Relaxed structures: P63/mmc V2AlC(0001) on P63/mmc Zr(0001)

9 cells of V2AlC(0001) on 7 of Zr(0001), with [2-1-10] along [5-4-10]; the film is strained by −0.9% and −0.9% in the plane and +0.5% along its normal. The learned potential PET-MAD placed the film on the substrate, for up to three pairs of terminations. DFT then relaxed up to 6 Å on each side of the interface, with the rest of the substrate held and the rest of the film rigid, and the same atoms of each slab alone.

The interface (18 Al, 18 C, 36 V and 35 Zr atoms), relaxed in r2SCAN+rVV10:
107
Lattice="-1.6182 8.4082 0 -6.4726 -5.6055 0 0 0 38.4" pbc="T T F"
Zr -6.484 -1.869 7.358
Zr -3.248 -1.869 7.358
Zr -4.866 0.934 7.358
Zr -1.63 0.934 7.358
Zr -6.484 3.737 7.358
Zr -3.248 3.737 7.358
Zr -1.63 6.539 7.358
Zr -6.472 -3.739 9.785
Zr -4.854 -0.936 9.785
Zr -1.617 -0.936 9.785
Zr -6.472 1.866 9.785
Zr -3.236 1.866 9.785
Zr -4.854 4.669 9.785
Zr -1.617 4.669 9.785
Zr -6.473 -1.868 12.393
Zr -3.236 -1.868 12.393
Zr -4.854 0.934 12.393
Zr -1.618 0.934 12.393
Zr -6.473 3.737 12.393
Zr -3.236 3.737 12.393
Zr -1.618 6.54 12.393
Zr -6.485 1.89 14.937
Zr -6.488 -3.715 14.957
Zr -4.826 -0.902 14.977
Zr -1.643 -0.941 14.971
Zr -3.253 1.915 14.953
Zr -4.865 4.723 14.981
Zr -1.592 4.689 14.957
Zr -6.482 -1.925 17.5
Zr -3.237 -1.851 17.485
Zr -4.903 1.006 17.495
Zr -1.657 0.977 17.496
Zr -6.483 3.68 17.504
Zr -3.151 3.761 17.519
Zr -1.572 6.555 17.505
V -1.6 2.738 19.933
V -5.396 -3.756 19.975
V -5.888 -0.944 19.983
V -1.016 -0.099 19.974
V -3.7 0.865 19.967
V -6.447 1.812 19.971
V -4.355 3.654 19.977
V -2.156 5.493 19.968
V -3.211 -1.937 20.065
C -4.84 -2.233 21.12
C -2.654 -0.384 21.115
C -5.351 0.577 21.11
C -0.531 1.485 21.087
C -3.213 2.432 21.084
C -5.943 3.363 21.119
C -1.044 4.283 21.086
C -3.761 5.205 21.114
C -1.59 7.065 21.109
V -6.457 -2.567 22.237
V -6.989 0.232 22.242
V -2.14 1.174 22.234
V -4.829 2.111 22.242
V -7.54 3.041 22.242
V -2.668 3.973 22.235
V -4.294 -0.687 22.264
V -5.381 4.907 22.261
V -3.204 6.769 22.259
Al -5.372 -3.806 24.408
Al -3.214 -1.938 24.408
Al -5.911 -1.003 24.408
Al -1.056 -0.069 24.408
Al -3.753 0.865 24.408
Al -6.45 1.8 24.408
Al -1.596 2.734 24.408
Al -4.293 3.668 24.408
Al -2.135 5.537 24.408
V -6.45 -2.557 26.563
V -4.293 -0.689 26.563
V -6.989 0.246 26.563
V -2.135 1.18 26.563
V -4.832 2.114 26.563
V -7.529 3.048 26.563
V -2.674 3.983 26.563
V -5.371 4.917 26.563
V -3.214 6.785 26.563
C -4.832 -2.245 27.707
C -2.674 -0.377 27.707
C -5.371 0.558 27.707
C -0.517 1.492 27.707
C -3.214 2.426 27.707
C -5.91 3.36 27.707
C -1.056 4.295 27.707
C -3.753 5.229 27.707
C -1.595 7.097 27.707
V -5.37 -3.804 28.838
V -3.213 -1.935 28.838
V -5.91 -1.001 28.838
V -1.055 -0.067 28.838
V -3.752 0.868 28.838
V -6.449 1.802 28.838
V -1.595 2.736 28.838
V -4.292 3.67 28.838
V -2.134 5.539 28.838
Al -6.446 -2.556 31.047
Al -4.289 -0.687 31.047
Al -6.986 0.247 31.047
Al -2.131 1.181 31.047
Al -4.828 2.116 31.047
Al -7.525 3.05 31.047
Al -2.671 3.984 31.047
Al -5.368 4.918 31.047
Al -3.21 6.787 31.047

The strained slab of P63/mmc V2AlC(0001) alone (18 Al, 18 C and 36 V atoms), relaxed in r2SCAN+rVV10:
72
Lattice="-1.6182 8.4082 0 -6.4726 -5.6055 0 0 0 25.6" pbc="T T F"
V -5.372 -3.795 7.282
V -3.214 -1.927 7.282
V -5.911 -0.992 7.282
V -1.057 -0.058 7.282
V -3.754 0.876 7.282
V -6.45 1.81 7.282
V -1.596 2.744 7.282
V -4.293 3.679 7.282
V -2.135 5.547 7.282
C -4.835 -2.247 8.343
C -2.678 -0.379 8.343
C -5.375 0.555 8.343
C -0.52 1.49 8.343
C -3.217 2.424 8.343
C -5.914 3.358 8.343
C -1.06 4.292 8.343
C -3.757 5.226 8.343
C -1.599 7.095 8.343
V -6.455 -2.562 9.502
V -4.297 -0.694 9.502
V -6.994 0.241 9.502
V -2.14 1.175 9.502
V -4.837 2.109 9.502
V -7.533 3.043 9.502
V -2.679 3.978 9.502
V -5.376 4.912 9.502
V -3.218 6.78 9.502
Al -5.374 -3.802 11.674
Al -3.216 -1.934 11.674
Al -5.913 -0.999 11.674
Al -1.058 -0.065 11.674
Al -3.755 0.869 11.674
Al -6.452 1.803 11.674
Al -1.598 2.738 11.674
Al -4.295 3.672 11.674
Al -2.137 5.54 11.674
V -6.452 -2.553 13.829
V -4.295 -0.685 13.829
V -6.991 0.249 13.829
V -2.137 1.184 13.829
V -4.834 2.118 13.829
V -7.531 3.052 13.829
V -2.676 3.986 13.829
V -5.373 4.921 13.829
V -3.216 6.789 13.829
C -4.834 -2.241 14.973
C -2.676 -0.373 14.973
C -5.373 0.562 14.973
C -0.519 1.496 14.973
C -3.216 2.43 14.973
C -5.912 3.364 14.973
C -1.058 4.298 14.973
C -3.755 5.233 14.973
C -1.597 7.101 14.973
V -5.372 -3.8 16.104
V -3.215 -1.931 16.104
V -5.912 -0.997 16.104
V -1.057 -0.063 16.104
V -3.754 0.871 16.104
V -6.451 1.806 16.104
V -1.597 2.74 16.104
V -4.294 3.674 16.104
V -2.136 5.543 16.104
Al -6.448 -2.552 18.314
Al -4.291 -0.683 18.314
Al -6.988 0.251 18.314
Al -2.133 1.185 18.314
Al -4.83 2.119 18.314
Al -7.527 3.054 18.314
Al -2.673 3.988 18.314
Al -5.37 4.922 18.314
Al -3.212 6.791 18.314

The interface (18 Al, 18 C, 36 V and 35 Zr atoms), relaxed in r2SCAN+rVV10:
107
Lattice="-1.6182 8.4082 0 -6.4726 -5.6055 0 0 0 38.4" pbc="T T F"
Zr -6.484 -1.869 7.399
Zr -3.248 -1.869 7.399
Zr -4.866 0.934 7.399
Zr -1.63 0.934 7.399
Zr -6.484 3.737 7.399
Zr -3.248 3.737 7.399
Zr -1.63 6.539 7.399
Zr -6.472 -3.739 9.826
Zr -4.854 -0.936 9.826
Zr -1.617 -0.936 9.826
Zr -6.472 1.866 9.826
Zr -3.236 1.866 9.826
Zr -4.854 4.669 9.826
Zr -1.617 4.669 9.826
Zr -6.473 -1.868 12.434
Zr -3.236 -1.868 12.434
Zr -4.854 0.934 12.434
Zr -1.618 0.934 12.434
Zr -6.473 3.737 12.434
Zr -3.236 3.737 12.434
Zr -1.618 6.54 12.434
Zr -6.481 -3.779 15.003
Zr -4.813 -0.91 14.996
Zr -6.434 1.856 14.993
Zr -3.226 1.913 14.997
Zr -4.895 4.659 15.003
Zr -1.644 4.711 14.986
Zr -1.609 -0.931 15.095
Zr -3.295 -2.046 17.55
Zr -6.476 -1.882 17.459
Zr -4.801 0.866 17.541
Zr -3.184 3.823 17.543
Zr -1.431 6.577 17.548
Zr -1.756 1.037 17.553
Zr -6.588 3.718 17.554
Al -5.355 -3.025 19.983
Al -6.04 -0.336 19.981
Al -3.671 1.737 20.044
Al -6.38 2.291 20.042
Al -1.552 3.329 19.984
Al -4.529 4.358 20.036
Al -3.232 -0.916 20.094
Al -0.785 0.453 20.096
Al -2.438 6.042 20.085
V -5.883 -4.681 22.207
V -3.765 -2.77 22.197
V -6.478 -1.888 22.183
V -1.621 -0.954 22.249
V -4.359 0.025 22.208
V -7.072 0.909 22.19
V -2.134 1.808 22.195
V -4.867 2.79 22.239
V -2.726 4.601 22.206
C -4.864 -1.55 23.325
C -2.713 0.295 23.345
C -5.431 1.241 23.339
C -0.527 2.161 23.32
C -3.233 3.068 23.339
C -5.915 4.062 23.343
C -1.098 4.955 23.32
C -3.773 5.893 23.344
C -1.62 7.785 23.345
V -5.389 -3.111 24.466
V -3.248 -1.253 24.473
V -5.951 -0.319 24.463
V -1.075 0.62 24.473
V -3.787 1.54 24.475
V -6.478 2.492 24.478
V -1.616 3.403 24.46
V -4.311 4.351 24.476
V -2.157 6.214 24.474
Al -5.938 -4.682 26.632
Al -3.781 -2.814 26.632
Al -6.477 -1.879 26.632
Al -1.623 -0.945 26.632
Al -4.32 -0.011 26.632
Al -7.017 0.923 26.632
Al -2.162 1.858 26.632
Al -4.859 2.792 26.632
Al -2.702 4.66 26.632
V -5.398 -3.126 28.79
V -3.241 -1.257 28.79
V -5.938 -0.323 28.79
V -1.083 0.611 28.79
V -3.78 1.546 28.79
V -6.477 2.48 28.79
V -1.622 3.414 28.79
V -4.319 4.348 28.79
V -2.162 6.217 28.79
C -4.86 -1.568 29.938
C -2.703 0.3 29.938
C -5.399 1.234 29.938
C -0.545 2.169 29.938
C -3.242 3.103 29.938
C -5.939 4.037 29.938
C -1.084 4.971 29.938
C -3.781 5.906 29.938
C -1.624 7.774 29.938
V -5.94 -4.684 31.017
V -3.783 -2.815 31.017
V -6.48 -1.881 31.017
V -1.625 -0.947 31.017
V -4.322 -0.013 31.017
V -7.019 0.922 31.017
V -2.165 1.856 31.017
V -4.862 2.79 31.017
V -2.704 4.659 31.017

The strained slab of P63/mmc V2AlC(0001) alone (18 Al, 18 C and 36 V atoms), relaxed in r2SCAN+rVV10:
72
Lattice="-1.6182 8.4082 0 -6.4726 -5.6055 0 0 0 25.6" pbc="T T F"
Al -5.404 -3.125 7.347
Al -3.246 -1.256 7.347
Al -5.943 -0.322 7.347
Al -1.089 0.612 7.347
Al -3.786 1.547 7.347
Al -6.483 2.481 7.347
Al -1.628 3.415 7.347
Al -4.325 4.349 7.347
Al -2.168 6.218 7.347
V -5.949 -4.695 9.505
V -3.791 -2.827 9.505
V -6.488 -1.892 9.505
V -1.633 -0.958 9.505
V -4.33 -0.024 9.505
V -7.027 0.91 9.505
V -2.173 1.845 9.505
V -4.87 2.779 9.505
V -2.712 4.647 9.505
C -4.868 -1.576 10.636
C -2.71 0.293 10.636
C -5.407 1.227 10.636
C -0.553 2.161 10.636
C -3.25 3.096 10.636
C -5.947 4.03 10.636
C -1.092 4.964 10.636
C -3.789 5.898 10.636
C -1.631 7.767 10.636
V -5.405 -3.128 11.769
V -3.248 -1.259 11.769
V -5.945 -0.325 11.769
V -1.09 0.609 11.769
V -3.787 1.543 11.769
V -6.484 2.477 11.769
V -1.63 3.412 11.769
V -4.327 4.346 11.769
V -2.169 6.214 11.769
Al -5.945 -4.686 13.926
Al -3.788 -2.818 13.926
Al -6.485 -1.884 13.926
Al -1.63 -0.949 13.926
Al -4.327 -0.015 13.926
Al -7.024 0.919 13.926
Al -2.17 1.853 13.926
Al -4.867 2.788 13.926
Al -2.709 4.656 13.926
V -5.406 -3.13 16.084
V -3.248 -1.261 16.084
V -5.945 -0.327 16.084
V -1.09 0.607 16.084
V -3.788 1.541 16.084
V -6.484 2.476 16.084
V -1.63 3.41 16.084
V -4.327 4.344 16.084
V -2.169 6.213 16.084
C -4.867 -1.573 17.232
C -2.71 0.296 17.232
C -5.407 1.23 17.232
C -0.552 2.164 17.232
C -3.249 3.099 17.232
C -5.946 4.033 17.232
C -1.092 4.967 17.232
C -3.789 5.901 17.232
C -1.631 7.77 17.232
V -5.948 -4.688 18.311
V -3.79 -2.82 18.311
V -6.487 -1.885 18.311
V -1.633 -0.951 18.311
V -4.33 -0.017 18.311
V -7.027 0.917 18.311
V -2.172 1.852 18.311
V -4.869 2.786 18.311
V -2.711 4.654 18.311
